Relaxed structures from a DFT study of interstitial H near the interface of amorphous HfO2 on amorphous InGaZnO4

They can include metastable forms and reference structures, such as a clean host or a free molecule. Learned potentials proposed many of the starting structures, and made any amorphous part.

A periodic cell (Ga20HHf40In20O160Zn20, charge -1), relaxed in r2SCAN:
261
Lattice="11 0 0 0 11 0 0 0 26.3517" pbc="T T T"
O 7.846 0.982 0.071
O 5.927 8.547 0.072
In 1.657 9.307 0.23
O 4.362 5.732 0.439
H 8.304 7.496 0.359
O 5.03 0.184 0.503
Ga 0.871 4.373 0.716
O 3.376 8.268 0.66
In 9.502 2.207 0.863
Zn 5.179 2.071 0.995
O 10.344 5.652 0.971
O 0.13 7.981 1.111
Zn 7.085 7.601 1.542
O 7.632 9.75 1.547
O 7.21 5.479 1.7
In 4.802 9.583 1.785
O 0.704 10.322 1.844
In 1.867 1.052 1.894
In 9.684 9.53 1.926
Zn 7.235 0.596 2.038
O 0.722 2.857 1.97
O 1.843 5.384 1.982
O 3.622 2.182 2.222
In 3.619 6.647 2.202
O 6.577 2.441 2.352
Ga 8.978 5.583 2.382
Ga 0.6 6.764 2.46
O 8.801 7.518 2.634
O 9.203 0.915 2.664
O 9.202 3.703 2.686
O 5.394 7.76 2.73
Zn 6.148 4.252 2.762
O 3.169 10.445 2.84
Zn 2.939 3.815 2.898
O 1.934 7.841 3.117
O 5.843 10.86 3.397
O 4.519 4.914 3.455
Ga 1.557 9.629 3.592
Zn 4.212 0.935 3.706
O 10.514 5.914 3.727
Zn 8.091 2.471 3.8
In 0.103 3.841 3.795
O 10.408 9.358 3.996
O 1.221 0.663 4.1
In 10.187 0.441 4.605
O 2.006 4.016 4.6
O 7.706 5.958 4.575
In 5.833 7.142 4.68
In 9.152 7.654 4.67
O 3.704 6.851 4.927
Ga 6.815 10.374 4.855
O 6.801 3.21 5.101
O 7.261 8.649 5.083
O 10.226 2.647 5.23
O 8.167 0.646 5.256
O 3.739 1.729 5.398
O 2.071 9.457 5.45
In 3.659 4.83 5.549
Ga 7.265 4.777 5.905
In 2.019 0.65 6.093
Zn 5.422 2.151 6.082
Ga 3.018 8.029 6.113
O 5.958 0.096 6.345
O 5.64 5.596 6.312
O 10.971 10.778 6.521
O 9.923 7.573 6.589
O 4.739 8.482 6.759
Zn 0.429 8.843 6.796
Ga 10.638 3.08 6.966
Ga 7.731 0.986 7.087
O 8.33 4.904 7.422
O 1.839 7.446 7.391
O 0.067 4.793 7.466
Ga 4.863 10.153 7.492
O 1.002 1.953 7.632
O 3.284 4.504 7.579
Ga 9.745 6.11 7.64
O 6.452 2.24 7.738
Zn 5.569 6.97 7.707
O 3.135 10.76 7.73
O 9.189 2.184 7.776
Zn 1.751 5.629 8.084
O 8.453 10.621 8.104
In 10.399 0.418 8.454
O 7.209 7.267 8.684
In 7.799 3.465 8.937
O 0.595 9.554 8.86
O 5.74 10.411 9.068
Zn 2.03 2.29 9.18
Ga 4.206 4.539 9.256
O 4.521 6.446 9.251
In 7.559 9.19 9.257
Ga 2.377 10.012 9.267
Zn 5.505 1.397 9.447
O 10.257 6.693 9.368
O 3.935 2.684 9.565
O 6.099 4.474 10.011
O 3.639 8.908 10.002
O 2.407 5.4 10.11
Ga 10.896 8.354 10.096
O 2.16 0.475 10.309
O 7.182 1.959 10.297
O 10.1 0.947 10.427
In 6.331 6.589 10.547
Ga 3.159 7.142 10.533
O 9.036 3.97 10.59
O 9.266 9.054 10.617
Ga 9.636 5.694 10.802
O 1.336 2.765 10.959
O 1.398 7.903 11.079
O 6.486 8.761 11.089
Ga 4.926 9.845 11.094
O 5.067 0.674 11.319
In 8.316 0.631 11.364
Zn 0.656 0.605 11.573
In 3.396 1.84 11.586
Ga 1.712 4.419 11.64
O 8.178 6.43 11.626
Zn 6.76 3.316 11.713
O 0.014 5.222 11.913
O 4.544 6.743 11.875
O 3.491 3.916 12.155
In 9.885 3.209 12.431
In 8.574 8.439 12.56
O 0.277 9.936 12.556
O 4.232 9.414 12.775
O 7.946 2.152 12.891
Ga 4.466 5.228 12.885
Ga 1.062 8.316 12.965
O 8.042 10.487 13.025
O 6.183 4.513 13.13
O 10.79 1.541 13.201
O 2.651 1.003 13.332
O 2.017 6.68 13.445
O 10.39 7.478 13.359
Zn 5.515 8.246 13.478
O 1.175 3.905 13.592
Zn 7.758 5.771 13.694
O 7.208 7.605 13.841
O 9.395 4.587 13.963
Zn 10.301 10.703 13.966
Hf 0.227 5.713 14.126
Zn 3.293 10.31 14.159
Hf 1.442 2.115 14.47
Hf 7.429 0.95 14.618
O 4.264 5.513 14.714
O 1.853 8.848 14.731
O 5.66 2.241 15.05
Hf 2.99 7.126 15.268
O 4.705 8.214 15.312
Hf 5.668 4.218 15.392
O 8.984 10.865 15.378
O 0.684 0.306 15.512
O 7.345 5.176 15.635
O 8.436 2.337 15.715
O 6.1 10.818 15.719
O 2.891 2.621 15.842
O 1.65 5.642 15.826
O 0.094 2.782 15.922
O 10.199 6.005 15.9
O 3.364 10.729 16.058
Hf 9.193 4.253 16.17
Hf 4.534 1.26 16.52
Hf 10.009 1.145 16.572
Hf 1.304 9.723 16.716
Hf 5.838 9.028 16.773
O 7.513 8.04 16.901
O 2.4 7.843 17.13
O 10.803 8.247 17.114
O 5.386 4.241 17.324
Hf 0.597 6.4 17.445
Hf 1.77 3.35 17.48
O 10.883 4.326 17.641
O 10.49 10.591 17.804
O 8.298 4.594 17.914
O 5.087 7.383 17.893
O 5.852 1.444 18.035
Hf 6.737 6.083 18.147
Hf 9.034 8.74 18.119
O 9.324 1.947 18.301
O 3.472 2.267 18.261
O 2.254 10.251 18.342
O 5.106 9.893 18.528
O 7.951 10.385 18.537
O 1.024 1.972 18.643
O 2.108 5.138 18.555
Hf 3.542 8.478 19.012
Hf 5.221 3.189 19.161
O 8.11 7.17 19.175
Hf 9.818 3.74 19.282
O 10.576 6.127 19.297
Hf 9.671 0.381 19.646
Hf 2.562 0.826 19.677
O 5.816 5.273 19.681
O 1.652 7.76 19.672
Hf 6.31 0.224 19.755
O 9.974 8.982 19.941
O 6.839 2.465 20.172
O 4.558 1.245 20.364
O 8.566 4.73 20.442
Hf 1.373 5.765 20.382
O 0.526 0.163 20.598
O 3 9.909 20.604
O 0.401 4.028 20.694
O 4.247 7.562 20.65
O 9.676 2.182 20.774
O 4.162 3.803 20.794
O 8.109 0.128 20.915
Hf 9.248 6.619 20.886
Hf 0.781 9.11 21.034
O 2.28 1.992 21.361
O 5.989 9.889 21.455
Hf 4.641 5.689 21.595
Hf 7.564 3.502 21.745
O 0.142 7.016 21.73
O 7.913 7.783 21.826
Hf 0.393 2.226 21.857
O 2.527 5.914 21.993
Hf 4.129 2.306 22.334
O 6.489 5.145 22.264
Hf 4.163 9.212 22.26
Hf 7.913 9.733 22.388
O 10.08 9.552 22.54
O 2.062 8.666 22.582
O 8.968 5.533 22.716
O 4.036 0.208 22.834
O 6.157 2.373 22.868
O 5.113 7.371 23.084
O 4.15 4.275 23.223
O 8.675 2.867 23.308
O 0.639 0.821 23.425
O 0.43 3.396 23.484
Hf 7.254 6.644 23.497
Hf 1.486 6.96 23.486
O 8.502 0.091 23.977
O 7.399 8.646 24.143
O 3.262 2.09 24.293
Hf 9.677 4.401 24.347
Hf 10.411 10.444 24.347
O 3.909 9.244 24.474
O 6.114 0.209 24.598
Hf 7.265 1.944 24.611
O 0.047 6.023 24.61
O 2.94 6.345 24.689
Hf 4.098 0.209 24.889
O 5.901 5.841 24.905
O 0.585 8.613 24.858
Hf 1.203 2.099 24.983
O 8.516 6.036 25.074
Hf 4.033 4.353 25.198
Hf 4.571 7.421 25.314
O 5.568 3.034 25.694
O 8.267 3.477 25.708
Hf 7.347 9.961 25.78
O 10.746 0.903 25.863
O 10.769 3.42 25.903
Hf 10.02 7.292 25.882
O 9.399 9.395 25.901
O 2.287 3.688 26.027
O 2.313 0.364 26.084
Zn 7.028 4.92 26.214

A periodic cell (Ga20HHf40In20O160Zn20, net moment 1 μB), relaxed in r2SCAN:
261
Lattice="11 0 0 0 11 0 0 0 26.3517" pbc="T T T"
O 7.945 1.091 0.036
O 6.05 8.437 0.106
In 1.718 9.349 0.212
O 4.358 5.731 0.427
O 5.222 0.136 0.474
Ga 0.829 4.308 0.694
O 3.429 8.297 0.662
O 10.368 5.589 0.831
In 9.708 1.953 0.889
Zn 5.244 2.074 0.995
O 0.204 7.954 1.104
O 7.65 9.833 1.52
Zn 6.944 7.501 1.585
O 7.15 5.455 1.67
In 4.861 9.599 1.798
In 1.906 1.043 1.935
In 9.695 9.503 1.854
O 0.745 10.293 1.861
O 0.623 2.804 1.981
O 1.816 5.304 1.994
Zn 7.29 0.664 2.075
Ga 8.975 5.546 2.139
O 3.673 2.167 2.217
O 6.721 2.559 2.249
H 8.029 3.276 2.152
In 3.626 6.625 2.187
O 8.767 7.468 2.301
O 8.985 3.6 2.418
Ga 0.636 6.734 2.437
O 9.254 0.862 2.722
O 5.339 7.787 2.789
O 3.214 10.439 2.842
Zn 3.037 3.814 2.908
Zn 6.207 4.266 3.028
O 1.965 7.781 3.121
O 5.878 10.94 3.386
O 4.517 4.963 3.481
O 10.403 5.817 3.547
Ga 1.638 9.581 3.569
Zn 4.219 0.926 3.747
In 0.204 3.843 3.819
O 10.342 9.225 3.913
O 1.216 0.644 4.098
Zn 8.287 2.376 4.136
O 7.615 5.979 4.509
In 9.076 7.581 4.52
In 10.211 0.264 4.606
O 2.065 3.951 4.6
In 5.737 7.203 4.768
Ga 6.823 10.391 4.844
O 6.766 3.287 4.995
O 3.632 6.823 4.996
O 7.267 8.659 4.968
O 10.101 2.729 5.15
O 8.197 0.64 5.281
O 3.731 1.713 5.413
O 2.064 9.437 5.421
In 3.656 4.817 5.618
Ga 7.25 4.824 5.902
In 2.014 0.621 6.104
Zn 5.401 2.18 6.096
Ga 2.981 8.027 6.171
O 5.968 0.091 6.336
O 5.631 5.608 6.345
O 9.903 7.51 6.454
O 10.962 10.73 6.514
O 4.756 8.47 6.727
Zn 0.364 8.793 6.81
Ga 10.586 3.084 6.942
Ga 7.706 0.951 7.134
O 0.064 4.793 7.404
O 8.335 4.888 7.388
O 1.798 7.462 7.443
Ga 4.868 10.143 7.488
O 0.964 1.95 7.587
O 3.242 4.502 7.628
Ga 9.742 6.113 7.598
O 6.452 2.26 7.703
O 3.125 10.708 7.713
O 9.17 2.168 7.755
Zn 5.558 6.972 7.756
Zn 1.714 5.632 8.135
O 8.464 10.582 8.095
In 10.393 0.416 8.463
O 7.212 7.253 8.702
In 7.779 3.48 8.934
O 0.57 9.553 8.856
O 5.751 10.418 9.051
Zn 2.001 2.3 9.151
Ga 4.18 4.536 9.297
O 4.507 6.446 9.28
O 10.261 6.689 9.332
In 7.557 9.179 9.285
Ga 2.358 9.996 9.268
Zn 5.48 1.393 9.448
O 3.917 2.667 9.551
O 6.077 4.469 10.035
O 3.636 8.91 10.004
O 2.389 5.409 10.132
Ga 10.888 8.347 10.096
O 2.128 0.479 10.279
O 7.158 1.962 10.274
O 10.067 0.958 10.431
O 9.04 3.974 10.559
In 6.326 6.583 10.575
Ga 3.15 7.15 10.56
O 9.263 9.036 10.633
Ga 9.631 5.698 10.779
O 1.326 2.766 10.943
O 1.392 7.916 11.084
O 6.47 8.762 11.104
Ga 4.91 9.843 11.109
O 5.055 0.669 11.32
In 8.271 0.622 11.352
Zn 0.63 0.617 11.562
In 3.372 1.83 11.565
Ga 1.698 4.412 11.649
O 8.182 6.425 11.632
Zn 6.712 3.308 11.713
O 10.994 5.221 11.913
O 4.54 6.746 11.901
O 3.5 3.911 12.126
In 9.843 3.212 12.415
In 8.575 8.436 12.577
O 0.279 9.954 12.563
O 4.212 9.406 12.781
O 7.91 2.154 12.879
Ga 4.452 5.218 12.893
Ga 1.055 8.332 12.969
O 8.059 10.494 13.039
O 10.773 1.564 13.206
O 6.177 4.517 13.151
O 2.641 1.008 13.324
O 2.01 6.691 13.445
O 10.39 7.487 13.371
Zn 5.501 8.227 13.463
O 1.197 3.922 13.585
Zn 7.76 5.773 13.698
O 7.2 7.603 13.849
Zn 10.265 10.719 13.947
O 9.39 4.584 13.975
Hf 0.219 5.718 14.118
Zn 3.279 10.32 14.152
Hf 1.432 2.126 14.453
Hf 7.422 0.963 14.617
O 4.25 5.506 14.722
O 1.848 8.857 14.737
O 5.656 2.253 15.063
Hf 2.985 7.13 15.261
O 4.706 8.208 15.31
Hf 5.672 4.231 15.391
O 8.97 10.874 15.389
O 0.677 0.317 15.511
O 8.437 2.353 15.702
O 7.346 5.197 15.667
O 6.091 10.83 15.719
O 2.886 2.613 15.838
O 1.645 5.649 15.823
O 0.099 2.798 15.921
O 10.193 6.014 15.9
O 3.357 10.726 16.057
Hf 9.19 4.262 16.179
Hf 4.526 1.261 16.516
Hf 10.009 1.158 16.557
Hf 1.311 9.738 16.703
Hf 5.837 9.038 16.753
O 7.515 8.049 16.909
O 2.401 7.853 17.13
O 10.803 8.263 17.111
O 5.386 4.285 17.329
Hf 0.596 6.414 17.428
Hf 1.768 3.356 17.463
O 10.888 4.341 17.64
O 10.483 10.605 17.813
O 8.308 4.616 17.948
O 5.089 7.409 17.899
O 5.861 1.478 18.029
Hf 6.746 6.108 18.125
Hf 9.04 8.759 18.113
O 9.33 1.988 18.276
O 3.475 2.28 18.255
O 2.252 10.266 18.344
O 2.117 5.144 18.541
O 5.106 9.928 18.507
O 7.961 10.407 18.544
O 1.031 1.983 18.646
Hf 3.55 8.504 18.994
Hf 5.222 3.224 19.14
O 8.118 7.188 19.177
Hf 9.825 3.788 19.283
O 10.594 6.133 19.302
Hf 9.668 0.431 19.619
Hf 6.313 0.256 19.724
Hf 2.561 0.849 19.667
O 5.843 5.302 19.686
O 1.673 7.774 19.677
O 9.98 8.914 19.955
O 6.85 2.525 20.156
O 4.567 1.282 20.364
Hf 1.388 5.765 20.353
O 8.64 4.797 20.521
O 0.509 0.169 20.594
O 4.272 7.606 20.642
O 3 9.935 20.604
O 9.698 2.208 20.724
O 0.425 4.038 20.713
O 4.162 3.839 20.773
O 8.11 0.173 20.906
Hf 9.261 6.711 20.885
Hf 0.798 9.123 21.011
O 2.272 1.995 21.375
O 5.984 9.927 21.428
Hf 4.68 5.731 21.565
Hf 7.548 3.561 21.721
O 0.164 7.022 21.735
Hf 0.376 2.243 21.849
O 7.901 7.83 21.85
O 2.557 5.936 21.965
Hf 4.181 9.238 22.241
Hf 4.132 2.344 22.3
O 6.51 5.216 22.275
Hf 7.885 9.78 22.372
O 10.072 9.533 22.538
O 2.081 8.695 22.586
O 4.049 0.241 22.834
O 8.946 5.633 22.847
O 6.177 2.441 22.87
O 5.076 7.404 23.079
O 8.776 2.854 23.187
O 4.148 4.293 23.198
O 0.608 0.807 23.425
Hf 1.537 6.962 23.419
O 0.442 3.395 23.502
Hf 7.242 6.734 23.555
O 8.53 0.121 23.99
O 7.236 8.786 24.102
O 3.256 2.128 24.28
Hf 9.695 4.414 24.296
Hf 10.408 10.393 24.322
Hf 7.36 2.004 24.53
O 3.962 9.292 24.506
O 6.141 0.333 24.57
O 0.102 6.011 24.565
O 2.949 6.35 24.69
Hf 4.148 0.263 24.864
O 5.876 5.871 24.88
O 0.623 8.628 24.859
Hf 1.224 2.053 24.962
Hf 3.971 4.367 25.16
O 8.483 6.433 25.238
Hf 4.572 7.441 25.303
O 8.152 3.704 25.445
O 5.528 3.102 25.73
Hf 10.167 7.282 25.816
Hf 7.289 10.044 25.777
O 10.878 0.724 25.903
O 10.704 3.283 25.893
O 9.312 9.261 25.88
O 2.232 3.68 26.008
O 2.426 0.405 26.136
Zn 6.769 4.807 26.245

A periodic cell (Ga20HHf40In20O160Zn20, charge +1), relaxed in r2SCAN:
261
Lattice="11 0 0 0 11 0 0 0 26.3517" pbc="T T T"
O 7.929 1.206 0.043
Zn 6.452 4.742 0.072
O 6.051 8.427 0.114
In 1.772 9.332 0.247
O 5.226 0.085 0.463
O 4.418 5.619 0.454
Ga 0.79 4.343 0.689
O 3.453 8.226 0.669
O 10.301 5.574 0.821
Zn 5.22 2.009 1.026
In 9.655 2.07 0.981
O 0.277 7.922 1.147
O 7.661 9.853 1.486
Zn 6.992 7.48 1.554
O 7.173 5.41 1.726
In 4.881 9.553 1.814
In 1.888 1.033 1.923
O 0.689 2.808 1.939
In 9.7 9.554 1.888
O 0.758 10.273 1.856
O 1.819 5.345 1.96
Zn 7.277 0.635 2.081
O 3.638 2.161 2.199
Ga 8.993 5.508 2.235
In 3.669 6.573 2.206
O 8.786 7.473 2.3
O 6.596 2.42 2.387
Ga 0.706 6.769 2.535
O 9.279 0.818 2.691
O 9.223 3.655 2.669
O 5.383 7.732 2.781
O 3.224 10.442 2.806
Zn 2.965 3.791 2.895
Zn 6.236 4.201 3.033
O 2.042 7.821 3.154
O 5.859 10.847 3.399
O 4.51 4.882 3.483
O 10.462 5.928 3.625
Ga 1.655 9.615 3.588
Zn 4.248 0.933 3.713
In 0.102 3.834 3.793
Zn 8.181 2.442 3.905
O 10.352 9.274 3.938
O 1.239 0.619 4.095
O 7.673 5.989 4.539
In 9.124 7.603 4.53
In 10.21 0.354 4.631
O 1.99 4.013 4.567
In 5.793 7.197 4.768
Ga 6.841 10.388 4.858
O 6.772 3.3 5.022
O 3.683 6.821 4.971
O 7.301 8.661 4.99
O 8.176 0.69 5.239
O 10.198 2.63 5.204
O 3.747 1.748 5.38
O 2.102 9.451 5.438
In 3.642 4.81 5.57
Ga 7.273 4.827 5.916
In 2.04 0.63 6.102
Zn 5.426 2.171 6.081
Ga 3.013 8.019 6.143
O 5.973 0.1 6.335
O 5.646 5.609 6.332
O 9.927 7.517 6.478
O 10.984 10.736 6.513
O 4.774 8.474 6.723
Zn 0.396 8.796 6.8
Ga 10.637 3.062 6.954
Ga 7.739 0.982 7.103
O 0.085 4.776 7.427
O 8.352 4.894 7.405
O 1.827 7.442 7.408
Ga 4.884 10.145 7.486
O 1.007 1.931 7.608
O 3.277 4.495 7.588
Ga 9.772 6.106 7.601
O 6.473 2.267 7.698
Zn 5.561 6.965 7.744
O 3.149 10.73 7.718
O 9.199 2.169 7.773
Zn 1.745 5.62 8.114
O 8.467 10.59 8.064
In 10.404 0.396 8.455
O 7.207 7.267 8.695
O 0.596 9.54 8.847
In 7.806 3.471 8.936
O 5.76 10.42 9.053
Zn 2.023 2.279 9.174
Ga 4.201 4.53 9.275
O 4.513 6.435 9.268
O 10.268 6.682 9.339
In 7.567 9.19 9.268
Ga 2.379 9.999 9.266
Zn 5.499 1.395 9.451
O 3.936 2.673 9.554
O 6.101 4.472 10.023
O 3.65 8.902 9.994
O 2.397 5.398 10.116
Ga 10.901 8.342 10.089
O 2.151 0.47 10.293
O 7.178 1.957 10.276
O 10.095 0.935 10.418
Ga 3.156 7.142 10.549
O 9.029 3.971 10.59
In 6.334 6.591 10.564
O 9.274 9.04 10.612
Ga 9.634 5.697 10.787
O 1.344 2.758 10.956
O 1.399 7.906 11.082
O 6.488 8.77 11.097
Ga 4.92 9.842 11.105
O 5.063 0.669 11.317
In 8.31 0.646 11.363
Zn 0.649 0.61 11.571
In 3.391 1.835 11.582
Ga 1.704 4.412 11.648
O 8.184 6.434 11.628
Zn 6.757 3.336 11.706
O 10.998 5.218 11.918
O 4.546 6.744 11.887
O 3.497 3.916 12.143
In 9.862 3.229 12.452
In 8.575 8.441 12.559
O 0.281 9.946 12.567
O 4.218 9.406 12.777
O 7.925 2.166 12.886
Ga 4.465 5.223 12.89
Ga 1.055 8.323 12.97
O 8.077 10.501 13.031
O 10.771 1.552 13.204
O 6.194 4.53 13.155
O 2.643 1.005 13.331
O 10.387 7.482 13.371
O 2.009 6.686 13.452
Zn 5.506 8.235 13.467
O 1.173 3.913 13.593
Zn 7.767 5.791 13.723
O 7.208 7.617 13.848
Zn 10.261 10.711 13.949
O 9.38 4.596 13.998
Hf 0.217 5.719 14.134
Zn 3.282 10.312 14.155
Hf 1.429 2.117 14.462
Hf 7.424 0.97 14.62
O 4.255 5.507 14.719
O 1.847 8.851 14.744
O 5.657 2.256 15.054
Hf 2.986 7.123 15.266
O 4.703 8.21 15.308
Hf 5.677 4.233 15.386
O 8.968 10.88 15.394
O 0.671 0.313 15.523
O 8.432 2.36 15.715
O 7.34 5.216 15.71
O 6.091 10.834 15.718
O 2.878 2.612 15.842
O 1.642 5.647 15.834
O 0.095 2.796 15.931
O 10.192 6.012 15.922
O 3.361 10.722 16.062
Hf 9.188 4.263 16.211
Hf 4.526 1.265 16.509
Hf 10.005 1.158 16.568
Hf 1.306 9.729 16.703
Hf 5.825 9.044 16.754
O 7.51 8.066 16.915
O 2.398 7.845 17.138
O 10.803 8.261 17.131
O 5.369 4.267 17.319
Hf 0.599 6.409 17.446
Hf 1.761 3.348 17.471
O 10.883 4.335 17.657
O 10.466 10.602 17.834
O 5.081 7.404 17.893
O 5.853 1.466 18.03
O 8.307 4.616 17.991
Hf 6.74 6.107 18.109
Hf 9.036 8.759 18.122
O 9.334 2.007 18.286
O 3.471 2.27 18.254
O 2.246 10.25 18.348
O 5.098 9.916 18.522
O 1.033 1.962 18.65
O 2.112 5.138 18.555
O 7.961 10.409 18.57
Hf 3.537 8.491 18.991
Hf 5.214 3.216 19.128
O 8.113 7.177 19.172
Hf 9.82 3.817 19.317
O 10.587 6.105 19.326
Hf 9.642 0.456 19.62
Hf 6.299 0.24 19.734
Hf 2.563 0.838 19.652
O 5.835 5.289 19.669
O 1.66 7.762 19.691
O 9.969 8.848 19.986
O 6.845 2.521 20.152
O 4.564 1.275 20.368
Hf 1.38 5.748 20.372
O 0.474 0.163 20.612
O 8.677 4.818 20.626
O 4.264 7.599 20.641
O 2.978 9.925 20.616
O 9.675 2.223 20.745
O 0.445 4.008 20.729
O 4.141 3.83 20.758
O 8.1 0.18 20.927
Hf 9.254 6.766 20.891
Hf 0.792 9.115 21.029
O 2.273 1.964 21.369
O 5.97 9.934 21.442
Hf 4.667 5.717 21.536
Hf 7.523 3.534 21.719
Hf 0.381 2.191 21.836
O 0.158 7.003 21.765
O 7.858 7.85 21.842
O 2.549 5.939 21.985
O 6.497 5.219 22.249
Hf 4.174 9.234 22.235
Hf 4.118 2.334 22.291
Hf 7.891 9.798 22.397
O 2.069 8.682 22.608
O 10.064 9.52 22.574
O 4.029 0.238 22.842
O 6.148 2.467 22.882
O 8.907 5.718 23.005
O 5.062 7.392 23.07
O 8.74 2.833 23.22
O 4.128 4.289 23.174
O 0.602 0.795 23.449
Hf 1.524 6.955 23.439
O 0.453 3.362 23.488
Hf 7.168 6.754 23.525
O 8.517 0.082 24.044
O 7.196 8.795 24.11
Hf 9.759 4.342 24.234
O 3.26 2.146 24.302
Hf 10.397 10.395 24.369
O 3.98 9.281 24.511
O 6.137 0.4 24.582
Hf 7.29 2.117 24.605
O 0.058 6.024 24.601
O 2.945 6.318 24.724
Hf 4.145 0.261 24.862
O 5.876 5.868 24.883
O 0.651 8.621 24.91
Hf 1.196 2.022 25.001
Hf 3.896 4.337 25.117
Hf 4.58 7.433 25.304
O 8.087 3.954 25.397
O 8.333 6.655 25.463
O 5.508 3.066 25.747
H 8.234 5.709 25.706
Hf 7.278 10.074 25.765
O 10.843 0.746 25.944
O 10.648 3.287 25.887
Hf 10.234 7.327 25.905
O 9.327 9.251 25.907
O 2.163 3.705 25.969
O 2.417 0.394 26.12
